Relaxed structures from a DFT study of an extra H atom in amorphous WN

They can include metastable forms, forms that only their symmetry keeps from distorting, and reference structures, such as a clean host or a free molecule. Many lattices were held, and may come from another functional. Learned potentials proposed many of the starting structures, and made any amorphous part.

A cell of the glass with one added H atom (1 H, 56 N and 56 W atoms), relaxed in r2SCAN:
113
Lattice="10.7631 -0.1921 -0.2054 -0.1986 11.3074 0.1342 -0.212 0.1463 10.7137" pbc="T T T"
N 4.546 7.945 0.05
W 7.741 11.104 0.091
W 0.332 10.472 0.202
W 2.925 -0.042 0.426
W 8.738 8.109 0.444
W 6.313 7.065 0.641
N 9.783 0.155 0.698
N 6.815 9.224 0.679
N 2.519 6.191 0.789
N 7.695 1.676 0.905
N 8.84 4.171 0.949
W 2.997 2.627 0.997
W 5.17 4.336 0.961
W 0.681 6.973 1.229
N 10.56 8.746 1.363
W 0.432 1.676 1.478
W 5.97 0.794 1.627
N 1.434 3.738 1.612
W 3.508 7.704 1.723
N 3.459 9.761 1.795
N 3.939 1.02 1.926
N 6.699 5.439 1.884
W 7.367 3.412 2.023
W 10.472 4.443 2.03
N 1.197 11.221 2.175
N 9.982 6.36 2.501
W 8.587 0.747 2.61
W 2.841 5.046 2.58
W 6.988 9.773 2.563
W 1.584 9.211 2.686
N 10.217 2.388 2.776
W 5.251 6.298 3.146
W 4.506 2.496 3.327
W 7.883 6.512 3.3
W 9.745 8.347 3.332
N 8.832 10.142 3.435
W 2.455 0.793 3.549
N 4.607 4.462 3.619
N 4.48 8.05 3.557
W 4.423 10.079 3.583
N 7.676 2.248 3.746
W 1.423 3.164 3.778
N 0.845 7.93 4.242
W 0.402 5.858 4.417
W 6.41 0.667 4.501
W 9.367 3.327 4.458
N 2.686 9.548 4.467
N 4.343 0.751 4.57
W 2.816 7.427 4.625
N 6.196 9.91 4.55
W 6.527 3.859 4.676
N 6.536 6.041 4.753
N 8.961 7.208 4.916
N 1.217 0.122 5.002
W 7.941 9.012 5.05
W 9.749 10.995 5.055
W 3.246 4.651 5.164
N 9.992 1.651 5.366
W 1.014 9.428 5.629
N 1.738 3.516 5.844
N 10.203 4.749 5.766
N 2.03 6.089 5.974
W 4.531 2.203 6.149
N 7.924 3.523 6.087
N 5.026 4.236 6.095
N 7.679 0.433 6.213
N 4.349 7.583 6.198
W 1.287 1.674 6.318
W 5.606 6.059 6.589
W 9.417 6.433 6.715
N -0.021 8.278 7.013
N 7.772 8.994 7.018
W 6.982 2.061 7.111
N 2.345 9.755 7.054
W 9.488 0.935 7.232
N 2.985 1.126 7.181
W 1.099 4.908 7.23
N 7.506 6.232 7.403
W 3.769 8.712 7.546
W 9.155 3.917 7.646
N -0.049 2.76 7.841
N 5.04 10.25 7.802
W 9.754 9.59 7.869
N 5.27 2.57 8.134
W 7.049 10.566 8.104
N 4.468 5.426 8.34
W 4.526 0.677 8.497
N 2.477 7.473 8.517
W 1.548 10.873 8.549
N 2.122 3.806 8.615
W 7.272 7.882 8.634
N 7.989 0.995 8.771
W 0.38 7.32 8.762
N -0.128 0.239 8.988
N -0.006 5.206 8.98
N 7.711 3.84 9.114
W 6.35 5.432 9.055
W 1.168 2.05 9.302
W 4.047 3.731 9.419
N 0.535 9.276 9.418
N 8.347 9.502 9.451
N 3.226 10.43 9.624
W 3.562 6.542 9.71
N 3.182 1.813 9.918
W 5.151 9.717 9.866
H 9.523 2.359 9.987
W 6.401 2.544 9.974
W 9.189 5.189 10.045
N 7.706 6.564 10.232
N 10 7.109 10.222
N 5.662 0.521 10.286
N 10.467 2.612 10.298
W 1.514 4.847 10.295

A cell of the glass with one added H atom (1 H, 56 N and 56 W atoms), relaxed in r2SCAN:
113
Lattice="10.777 0.154 -0.0332 0.161 11.4438 -0.1716 -0.0337 -0.1687 10.7485" pbc="T T T"
N 3.733 0.214 0.013
W 5.657 0.581 0.094
W 6.205 4.569 0.217
N 3.102 2.985 0.381
W 2.266 11.102 0.42
N 8.037 1.054 0.47
N 0.772 1.143 0.574
N 5.795 2.539 0.557
W 0.584 5.963 0.578
N 9.812 7.579 0.585
W 4.677 7.121 0.759
W 7.879 10.559 0.957
N 9.404 3.021 1.117
N 2.16 9.258 1.399
N 1.028 4.206 1.525
W 8.111 6.771 1.451
N 9.941 10.327 1.469
W 9.773 0.915 1.555
N 5.853 10.872 1.66
W 4.351 3.505 1.838
N 6.159 5.944 1.844
N 7.424 8.651 1.769
W 7.408 2.417 1.866
W 1.822 2.378 2.017
N 3.657 5.54 2.004
W 0.283 8.432 1.983
N 9.376 5.438 2.217
W 2.801 7.53 2.424
W 5.513 8.979 2.413
N 2.701 0.418 2.462
H 3.723 0.497 2.471
N 0.917 6.604 2.59
W 10.395 3.759 2.853
N 0.176 1.568 3.151
N 5.438 2.326 3.152
W 7.517 5.114 3.187
W 2.033 4.854 3.254
W 2.3 10.117 3.343
W 6.564 0.421 3.465
W 9.339 10.475 3.503
N 8.274 3.265 3.567
W 4.882 6.056 3.553
N 4.404 10.1 3.748
N 0.505 9.516 3.767
W 8.013 8.053 3.924
W 10.233 6.149 3.992
N 5.938 7.809 4.186
N 7.507 10.047 4.174
W 9.177 1.536 4.309
W 4.032 3.493 4.531
N 5.829 4.597 4.633
W 3.935 8.304 4.643
N 8.236 6.119 4.673
W 1.458 2.011 4.792
W 6.7 2.685 4.88
N 1.19 5.69 4.975
N 2.133 11.346 4.981
W 10.43 8.653 5.268
W 4.066 0.025 5.363
N 5.849 0.958 5.372
N 3.334 1.936 5.509
W 7.621 11.308 5.784
N 10.453 1.787 5.889
W 0.135 4.101 5.904
N 4.529 6.58 5.912
N 2.424 7.942 5.989
W 10.187 11.148 6.217
W 2.647 5.853 6.253
W 6.243 7.791 6.34
W 2.301 9.879 6.395
W 9.009 6.25 6.514
N 9.204 4.227 6.749
W 5.261 4.62 6.663
N 6.727 3.137 6.801
N 6.769 9.724 6.781
N 6.84 5.959 6.943
W 8.71 2.276 6.951
N 10.36 7.625 7.039
W 2.475 2.867 7.206
W 5.022 10.571 7.337
N 1.502 4.527 7.434
W 8.616 8.976 7.396
N 1.041 10.948 7.479
W 3.908 7.74 7.721
N 7.402 0.972 7.798
N 3.482 9.726 7.992
N 4.309 3.159 8.058
W 0.394 9.044 8.116
N 4.126 5.671 8.155
N 1.687 1.706 8.517
W 6.181 2.457 8.518
W 0.737 6.096 8.473
N 1.913 7.692 8.546
N 7.296 7.88 8.524
N 5.037 0.729 8.771
W 6.02 6.283 8.8
N 9.708 1.977 8.934
W 0.322 0.306 9.339
W 8.959 6.982 9.346
W 8.393 0.172 9.395
W 3.417 1.774 9.468
N 7.45 3.541 9.62
N 4.844 7.804 9.642
W 3.811 4.325 9.738
N 10.141 5.139 9.765
N 6.881 10.395 9.841
N 1.044 9.838 9.927
W 9.243 3.425 10.064
N 2.132 5.569 10.069
W 9.887 9.271 10.279
N 7.318 6.194 10.355
W 6.721 8.4 10.429
W 2.014 7.73 10.527

A cell of the glass with one added H atom (1 H, 56 N and 56 W atoms), relaxed in r2SCAN:
113
Lattice="10.855 -0.295 0.011 -0.2928 10.752 -0.0325 0.0084 -0.0346 11.2535" pbc="T T T"
W 1.813 2.909 0.12
W 8.264 7.736 0.057
N 1.227 10.314 0.341
N 6.889 9.173 0.375
W 4.736 3.713 0.543
H 8.781 5.237 0.476
N 6.146 2.116 0.828
W 5.421 8.04 0.937
W 10.284 9.196 1.04
N 0.672 7.377 1.064
N 0.306 2.022 1.163
N 3.404 2.072 1.214
N 8.438 5.843 1.23
W 1.081 5.343 1.319
W 6.328 5.687 1.342
W 6.448 0.127 1.401
N 8.699 3.033 1.377
N 3.512 7.477 1.405
W 9.263 1.081 1.866
N 8.621 8.317 2.077
N 5.288 4.24 2.424
W 9.944 6.877 2.434
W 1.925 7.936 2.509
W 3.645 5.693 2.591
W 7.074 2.627 2.711
W 9.548 4.255 2.68
N 2.173 4.452 2.85
N 6.087 7.7 2.771
W 0.942 2.883 2.898
N 0.202 9.09 2.919
W 3.842 0.831 2.964
N 3.137 9.601 2.969
N 5.993 0.884 3.249
N 1.809 1.062 3.213
W 5.209 9.527 3.429
W 0.064 0.209 3.79
N 7.957 4.214 3.912
W 7.566 8.167 3.9
W 1.022 5.852 4.036
W 7.928 0.456 4.17
N 10.707 3.688 4.194
N 3.958 2.42 4.417
N 4.658 5.848 4.376
N 9.002 9.517 4.379
W 5.195 3.898 4.471
N 1.693 7.8 4.557
W 10.496 8.019 4.842
W 2.918 9.39 4.965
N 6.478 9.622 5.038
W 8.726 5.818 5.136
W 2.33 1.211 5.233
W 3.294 6.631 5.404
W 7.612 2.851 5.518
N 7.239 6.995 5.495
W 10.27 2.23 5.586
N 2.023 5.105 5.635
N 0.528 0.815 5.8
N 10.649 6.144 5.799
W 3.062 3.452 6.027
N 6.25 4.346 6.127
N 8.578 1.11 6.205
W 9.537 10.182 6.191
N 9.142 4.094 6.323
W 5.068 9.595 6.421
N 3.54 -0.022 6.462
N 6.096 1.916 6.593
W 0.43 4.584 6.715
N 0.19 9.23 6.869
W 6.161 6.181 6.959
N 4.157 5.726 7.068
N 2.436 7.859 7.057
W 7.148 0.429 7.622
N -0.038 2.68 7.596
W 4.502 1.47 7.665
N 8.371 9.68 7.727
W 0.492 7.353 7.773
N 5.45 8.217 7.752
N 2.104 3.893 7.852
N 9.311 7.33 7.928
W 2.001 9.726 7.948
W 6.584 3.419 8.012
W 8.551 5.409 8.142
N 10.659 5.079 8.482
W 7.524 7.905 8.5
W 1.761 1.953 8.576
W 3.992 4.215 8.575
W 3.677 7.035 8.576
N 0.689 0.181 8.836
W 10.053 9.073 8.888
N 8.339 3.599 9.05
N 3.322 0.456 9.076
W 4.596 9.518 9.246
N 5.064 2.686 9.257
W 10.269 3.075 9.403
N 6.627 10.294 9.365
W 1.593 5.172 9.508
N 2.732 8.718 9.577
W 6.112 5.939 9.835
N 8.094 6.339 9.828
N 9.367 1.447 9.955
W 5.997 1.183 10.117
N 4.852 7.537 10.193
W 1.278 7.642 10.3
N 3.193 4.155 10.514
N 10.214 8.003 10.556
W 0.201 0.919 10.734
W 7.885 2.727 10.835
W 8.45 -0.163 10.851
N 0.318 4.375 10.947
N 6.559 4.317 11.033
W 2.998 0.553 11.059
W 3.656 6.082 11.151
N 4.612 10.563 11.192
